Relaxed structures: Fm-3m NaF(100) on Cmcm CsCuO(100)

10 cells of NaF(100) on 2 of CsCuO(100), with [021] along [001]; the film is strained by +0.5% and −3.3% in the plane and +0.7% along its normal. The learned potential PET-MAD placed the film on the substrate, for up to three pairs of terminations. DFT then relaxed up to 6 Å on each side of the interface, with the rest of the substrate held and the rest of the film rigid, and the same atoms of each slab alone.

The interface (32 Cs, 32 Cu, 80 F, 80 Na and 32 O atoms), relaxed in r2SCAN+rVV10:
256
Lattice="9.8321 0 0 0 10.2176 0 0 0 53.76" pbc="T T F"
Cs 1.233 2.037 6.811
Cs 6.149 2.037 6.811
Cs 3.693 8.2 6.816
Cs 8.609 8.2 6.816
O 3.677 3.778 6.967
O 8.593 3.778 6.967
Cu 2.45 5.121 6.96
Cu 4.91 5.117 6.959
Cu 7.366 5.121 6.96
Cu 9.826 5.117 6.959
O 1.221 6.461 6.966
O 6.137 6.461 6.966
Cu 0 0.002 9.749
Cu 2.457 0.006 9.749
Cu 4.916 0.002 9.749
Cu 7.373 0.006 9.749
O 1.227 1.343 9.743
O 6.143 1.343 9.743
O 3.684 8.884 9.75
O 8.6 8.884 9.75
Cs 3.691 3.24 9.891
Cs 8.607 3.24 9.891
Cs 1.236 6.99 9.894
Cs 6.153 6.99 9.894
Cs 1.229 1.838 12.85
Cs 6.145 1.838 12.85
O 3.687 3.764 12.85
O 8.603 3.764 12.85
Cu 0 5.109 12.85
Cu 2.458 5.109 12.85
Cu 4.916 5.109 12.85
Cu 7.374 5.109 12.85
O 1.229 6.453 12.85
O 6.145 6.453 12.85
Cs 3.687 8.38 12.85
Cs 8.603 8.38 12.85
Cu 0 0 15.853
Cu 2.458 0 15.853
Cu 4.916 0 15.853
Cu 7.374 0 15.853
O 1.229 1.344 15.853
O 6.145 1.344 15.853
Cs 3.687 3.271 15.853
Cs 8.603 3.271 15.853
Cs 1.229 6.947 15.853
Cs 6.145 6.947 15.853
O 3.687 8.873 15.853
O 8.603 8.873 15.853
Cs 1.229 1.838 18.857
Cs 6.145 1.838 18.857
O 3.687 3.764 18.857
O 8.603 3.764 18.857
Cu 0 5.109 18.857
Cu 2.458 5.109 18.857
Cu 4.916 5.109 18.857
Cu 7.374 5.109 18.857
O 1.229 6.453 18.857
O 6.145 6.453 18.857
Cs 3.687 8.38 18.857
Cs 8.603 8.38 18.857
Cu 0 0 21.86
Cu 2.458 0 21.86
Cu 4.916 0 21.86
Cu 7.374 0 21.86
O 1.229 1.344 21.86
O 6.145 1.344 21.86
Cs 3.687 3.271 21.86
Cs 8.603 3.271 21.86
Cs 1.229 6.947 21.86
Cs 6.145 6.947 21.86
O 3.687 8.873 21.86
O 8.603 8.873 21.86
Cs 6.119 1.876 24.785
Cs 8.572 8.341 24.817
Cs 3.711 8.36 24.845
Cs 1.207 1.806 24.903
O 3.661 3.761 24.922
O 8.584 3.76 24.9
Cu 2.434 5.091 24.887
Cu 4.891 5.096 24.922
Cu 7.354 5.095 24.913
Cu 9.813 5.088 24.877
O 1.207 6.424 24.856
O 6.122 6.426 24.92
O 6.14 1.338 27.649
Cu 4.904 0.01 27.731
Cu 7.347 10.198 27.689
Cs 1.206 7.033 27.765
O 8.551 8.835 27.759
O 3.701 8.868 27.832
Cu 9.798 10.155 27.843
Cs 8.581 3.133 27.85
Cs 3.688 3.158 27.866
Cs 6.118 7.051 27.907
Cu 2.448 10.18 27.878
O 1.193 1.276 27.985
Na 1.143 1.073 30.46
F 8.018 5.115 30.61
F 5.054 4.112 30.708
F 1.138 6.172 30.698
Na 5.032 9.257 30.697
Na 8.02 10.204 30.664
F 8.993 2.132 30.771
F 2.174 3.166 30.758
F 4.11 7.128 30.819
Na 8.987 7.249 30.767
F 6.971 8.13 30.816
Na 2.194 8.295 30.813
F 3.096 0.079 30.941
Na 4.1 2.013 30.937
Na 6.986 3.027 30.862
Na 0.177 4.12 30.897
Na 3.108 5.168 30.923
F 0.185 9.209 30.851
F 6.062 1.034 30.964
Na 6.059 6.112 30.982
F 8.029 0.019 33.128
F 1.139 1.076 33.147
Na 9.006 2.042 33.084
Na 2.113 3.07 33.127
F 7.042 3.121 33.127
F 0.161 4.136 33.121
F 3.103 5.139 33.144
Na 1.138 6.188 33.128
Na 4.097 7.203 33.15
F 8.991 7.164 33.086
F 2.126 8.187 33.136
Na 7.033 8.228 33.112
Na 0.171 9.254 33.093
Na 3.089 0.037 33.157
Na 6.062 1.02 33.171
F 4.1 2.097 33.185
Na 5.064 4.103 33.183
Na 8.034 5.138 33.153
F 6.058 6.13 33.173
F 5.058 9.213 33.151
Na 8.03 0.028 35.432
Na 1.134 1.052 35.436
F 9.002 2.078 35.431
F 2.123 3.1 35.444
Na 7.042 3.093 35.444
Na 0.157 4.112 35.44
Na 3.101 5.138 35.45
F 8.026 5.14 35.442
F 1.134 6.16 35.433
F 4.088 7.176 35.449
Na 9.005 7.19 35.428
Na 2.122 8.205 35.441
F 7.039 8.202 35.437
F 0.158 9.221 35.434
Na 5.071 9.224 35.446
F 3.104 0.029 35.456
F 6.059 1.052 35.455
Na 4.086 2.069 35.461
F 5.074 4.119 35.457
Na 6.059 6.163 35.461
Na 3.106 0.03 37.747
F 8.022 0.03 37.747
F 1.139 1.052 37.747
Na 6.055 1.052 37.747
F 4.089 2.074 37.747
Na 9.005 2.074 37.747
Na 2.122 3.095 37.747
F 7.038 3.095 37.747
F 0.156 4.117 37.747
Na 5.072 4.117 37.747
F 3.106 5.139 37.747
Na 8.022 5.139 37.747
Na 1.139 6.161 37.747
F 6.055 6.161 37.747
Na 4.089 7.182 37.747
F 9.005 7.182 37.747
F 2.122 8.204 37.747
Na 7.038 8.204 37.747
Na 0.156 9.226 37.747
F 5.072 9.226 37.747
F 3.106 0.03 40.036
Na 8.022 0.03 40.036
Na 1.139 1.052 40.036
F 6.055 1.052 40.036
Na 4.089 2.074 40.036
F 9.005 2.074 40.036
F 2.122 3.095 40.036
Na 7.038 3.095 40.036
Na 0.156 4.117 40.036
F 5.072 4.117 40.036
Na 3.106 5.139 40.036
F 8.022 5.139 40.036
F 1.139 6.161 40.036
Na 6.055 6.161 40.036
F 4.089 7.182 40.036
Na 9.005 7.182 40.036
Na 2.122 8.204 40.036
F 7.038 8.204 40.036
F 0.156 9.226 40.036
Na 5.072 9.226 40.036
Na 3.106 0.03 42.325
F 8.022 0.03 42.325
F 1.139 1.052 42.325
Na 6.055 1.052 42.325
F 4.089 2.074 42.325
Na 9.005 2.074 42.325
Na 2.122 3.095 42.325
F 7.038 3.095 42.325
F 0.156 4.117 42.325
Na 5.072 4.117 42.325
F 3.106 5.139 42.325
Na 8.022 5.139 42.325
Na 1.139 6.161 42.325
F 6.055 6.161 42.325
Na 4.089 7.182 42.325
F 9.005 7.182 42.325
F 2.122 8.204 42.325
Na 7.038 8.204 42.325
Na 0.156 9.226 42.325
F 5.072 9.226 42.325
F 3.113 0.034 44.623
Na 8.028 0.034 44.63
Na 1.145 1.056 44.63
F 6.063 1.056 44.623
Na 4.095 2.078 44.63
F 9.012 2.078 44.623
F 2.13 3.1 44.623
Na 7.045 3.099 44.63
Na 0.162 4.121 44.63
F 5.08 4.121 44.623
Na 3.112 5.143 44.63
F 8.029 5.143 44.623
F 1.147 6.165 44.623
Na 6.061 6.165 44.63
F 4.096 7.187 44.623
Na 9.011 7.186 44.63
Na 2.129 8.208 44.63
F 7.046 8.208 44.623
F 0.164 9.23 44.623
Na 5.078 9.23 44.63
Na 3.107 0.029 46.913
Na 6.056 1.05 46.913
Na 9.006 2.072 46.913
Na 2.124 3.094 46.913
Na 5.073 4.116 46.913
Na 8.023 5.137 46.913
Na 1.14 6.159 46.913
Na 4.09 7.181 46.913
Na 7.04 8.203 46.913
Na 0.157 9.224 46.913
F 8.024 0.03 46.952
F 1.141 1.052 46.952
F 4.091 2.073 46.952
F 7.04 3.095 46.952
F 0.158 4.117 46.952
F 3.108 5.139 46.952
F 6.057 6.16 46.952
F 9.007 7.182 46.952
F 2.124 8.204 46.952
F 5.074 9.226 46.952

The strained slab of Fm-3m NaF(100) alone (80 F and 80 Na atoms), relaxed in r2SCAN+rVV10:
160
Lattice="9.8321 0 0 0 10.2176 0 0 0 30.24" pbc="T T F"
F 3.106 0.03 7.069
Na 8.022 0.029 7.084
Na 1.139 1.052 7.085
F 6.056 1.052 7.069
Na 4.089 2.073 7.087
F 9.005 2.073 7.07
F 2.123 3.096 7.07
Na 7.039 3.096 7.087
Na 0.155 4.116 7.089
F 5.072 4.117 7.071
Na 3.105 5.139 7.085
F 8.022 5.139 7.072
F 1.139 6.161 7.07
Na 6.056 6.16 7.087
F 4.089 7.183 7.07
Na 9.006 7.181 7.086
Na 2.123 8.204 7.087
F 7.039 8.204 7.069
F 0.157 9.226 7.07
Na 5.072 9.225 7.085
Na 3.105 0.03 9.377
F 8.021 0.03 9.381
F 1.139 1.053 9.381
Na 6.055 1.053 9.377
F 4.089 2.074 9.382
Na 9.004 2.073 9.377
Na 2.123 3.097 9.378
F 7.038 3.096 9.382
F 0.155 4.118 9.382
Na 5.071 4.118 9.378
F 3.105 5.14 9.382
Na 8.019 5.14 9.382
Na 1.139 6.162 9.376
F 6.055 6.162 9.383
Na 4.088 7.183 9.378
F 9.005 7.184 9.382
F 2.122 8.205 9.382
Na 7.039 8.206 9.378
Na 0.156 9.227 9.379
F 5.072 9.227 9.382
F 3.105 0.029 11.682
Na 8.021 0.029 11.683
Na 1.138 1.051 11.682
F 6.055 1.051 11.682
Na 4.088 2.072 11.682
F 9.004 2.073 11.682
F 2.122 3.095 11.683
Na 7.037 3.094 11.683
Na 0.155 4.116 11.683
F 5.071 4.117 11.682
Na 3.105 5.138 11.683
F 8.021 5.138 11.682
F 1.139 6.16 11.682
Na 6.054 6.16 11.682
F 4.088 7.182 11.683
Na 9.005 7.181 11.682
Na 2.122 8.203 11.683
F 7.038 8.204 11.683
F 0.156 9.226 11.683
Na 5.071 9.225 11.683
Na 3.105 0.029 13.983
F 8.021 0.029 13.983
F 1.139 1.051 13.983
Na 6.055 1.051 13.983
F 4.088 2.073 13.983
Na 9.004 2.073 13.983
Na 2.122 3.094 13.983
F 7.038 3.094 13.983
F 0.155 4.116 13.983
Na 5.071 4.116 13.983
F 3.105 5.138 13.983
Na 8.021 5.138 13.983
Na 1.139 6.16 13.983
F 6.055 6.16 13.983
Na 4.088 7.181 13.983
F 9.004 7.181 13.983
F 2.122 8.203 13.983
Na 7.038 8.203 13.983
Na 0.155 9.225 13.983
F 5.071 9.225 13.983
F 3.105 0.029 16.272
Na 8.021 0.029 16.272
Na 1.139 1.051 16.272
F 6.055 1.051 16.272
Na 4.088 2.073 16.272
F 9.004 2.073 16.272
F 2.122 3.094 16.272
Na 7.038 3.094 16.272
Na 0.155 4.116 16.272
F 5.071 4.116 16.272
Na 3.105 5.138 16.272
F 8.021 5.138 16.272
F 1.139 6.16 16.272
Na 6.055 6.16 16.272
F 4.088 7.181 16.272
Na 9.004 7.181 16.272
Na 2.122 8.203 16.272
F 7.038 8.203 16.272
F 0.155 9.225 16.272
Na 5.071 9.225 16.272
Na 3.105 0.029 18.561
F 8.021 0.029 18.561
F 1.139 1.051 18.561
Na 6.055 1.051 18.561
F 4.088 2.073 18.561
Na 9.004 2.073 18.561
Na 2.122 3.094 18.561
F 7.038 3.094 18.561
F 0.155 4.116 18.561
Na 5.071 4.116 18.561
F 3.105 5.138 18.561
Na 8.021 5.138 18.561
Na 1.139 6.16 18.561
F 6.055 6.16 18.561
Na 4.088 7.181 18.561
F 9.004 7.181 18.561
F 2.122 8.203 18.561
Na 7.038 8.203 18.561
Na 0.155 9.225 18.561
F 5.071 9.225 18.561
F 3.113 0.033 20.859
Na 8.027 0.033 20.866
Na 1.145 1.055 20.866
F 6.062 1.055 20.859
Na 4.095 2.077 20.866
F 9.012 2.077 20.859
F 2.13 3.099 20.859
Na 7.044 3.099 20.866
Na 0.162 4.12 20.866
F 5.079 4.12 20.859
Na 3.111 5.142 20.866
F 8.029 5.142 20.859
F 1.146 6.164 20.859
Na 6.061 6.164 20.866
F 4.096 7.186 20.859
Na 9.011 7.186 20.866
Na 2.128 8.207 20.866
F 7.046 8.207 20.859
F 0.163 9.229 20.859
Na 5.078 9.229 20.866
Na 3.106 0.028 23.149
Na 6.056 1.049 23.149
Na 9.006 2.071 23.149
Na 2.123 3.093 23.149
Na 5.073 4.115 23.149
Na 8.022 5.136 23.149
Na 1.14 6.158 23.149
Na 4.09 7.18 23.149
Na 7.039 8.202 23.149
Na 0.157 9.223 23.149
F 8.023 0.029 23.188
F 1.141 1.05 23.188
F 4.09 2.072 23.188
F 7.04 3.094 23.188
F 0.157 4.116 23.188
F 3.107 5.138 23.188
F 6.057 6.159 23.188
F 9.006 7.181 23.188
F 2.124 8.203 23.188
F 5.074 9.225 23.188
